Relaxed structures: LaHfNO2

In LaHfNO2, a fraction x of the Hf atoms was replaced by Zr. Every composition used one cell of 10 atoms with 2 of these sites, and the atoms and the lattice relaxed.

LaHfNO2 (I212121), relaxed in r2SCAN+D3(BJ) (our DFT code):
{"group": "I2_12_12_1", "cell": {"a": 5.845, "b": 5.845, "c": 8.077}, "sites": [["Hf", "4b", 0.25, 0.0153, 0.5], ["La", "4a", 0.2306, 0.5, 0.75], ["N", "4c", 0, 0.25, 0.5615], ["O", "4a", 0.1462, 0, 0.25], ["O", "4c", 0, 0.25, 0.9454]]}

LaHfNO2 (I212121), relaxed in vdW-DF-cx (SIESTA):
{"group": "I2_12_12_1", "cell": {"a": 5.843, "b": 5.863, "c": 8.078}, "sites": [["Hf", "4a", 0.2352, 0.5, 0.75], ["La", "4b", 0.25, 0.0187, 0], ["N", "4c", 0, 0.25, 0.8111], ["O", "4b", 0.25, 0.3968, 0.5], ["O", "4c", 0, 0.25, 0.195]]}

La2HfZrN2O4 (C2), relaxed in PBEsol (our DFT code):
{"group": "C2", "cell": {"a": 9.963, "b": 5.838, "c": 5.842, "beta": 125.77}, "sites": [["Hf", "2a", 0, 0.9858, 0], ["La", "4c", 0.2496, 0.4997, 0.2281], ["N", "4c", 0.0642, 0.7497, 0.8152], ["O", "4c", 0.0595, 0.2487, 0.8109], ["O", "4c", 0.2485, 0.0011, 0.3574], ["Zr", "2b", 0, 0.5158, 0.5]]}

La2HfZrN2O4 (C2), relaxed in r2SCAN+D3(BJ) (our DFT code):
{"group": "C2", "cell": {"a": 9.998, "b": 5.858, "c": 5.858, "beta": 125.76}, "sites": [["Hf", "2a", 0, 0.9857, 0], ["La", "4c", 0.2496, 0.5, 0.2294], ["N", "4c", 0.0628, 0.7498, 0.8139], ["O", "4c", 0.0568, 0.2485, 0.8086], ["O", "4c", 0.2483, 0.0006, 0.3548], ["Zr", "2b", 0, 0.5163, 0.5]]}

La2HfZrN2O4 (C2), relaxed in vdW-DF-cx (SIESTA):
{"group": "C2", "cell": {"a": 10.007, "b": 5.854, "c": 5.876, "beta": 125.85}, "sites": [["Hf", "2a", 0, 0.9864, 0], ["La", "4c", 0.2497, 0.5, 0.2302], ["N", "4c", 0.0623, 0.7499, 0.8133], ["O", "4c", 0.0573, 0.2485, 0.8091], ["O", "4c", 0.2484, 0.0005, 0.3541], ["Zr", "2b", 0, 0.5157, 0.5]]}

LaZrNO2 (I212121), relaxed in r2SCAN+D3(BJ) (our DFT code):
{"group": "I2_12_12_1", "cell": {"a": 5.871, "b": 5.871, "c": 8.15}, "sites": [["La", "4b", 0.25, 0.021, 0], ["N", "4c", 0, 0.25, 0.8142], ["O", "4b", 0.25, 0.391, 0.5], ["O", "4c", 0, 0.25, 0.1912], ["Zr", "4a", 0.2346, 0.5, 0.75]]}

LaZrNO2 (I212121), relaxed in vdW-DF-cx (SIESTA):
{"group": "I2_12_12_1", "cell": {"a": 5.865, "b": 5.89, "c": 8.145}, "sites": [["La", "4b", 0.25, 0.0204, 0], ["N", "4c", 0, 0.25, 0.8138], ["O", "4b", 0.25, 0.3919, 0.5], ["O", "4c", 0, 0.25, 0.1907], ["Zr", "4a", 0.2353, 0.5, 0.75]]}
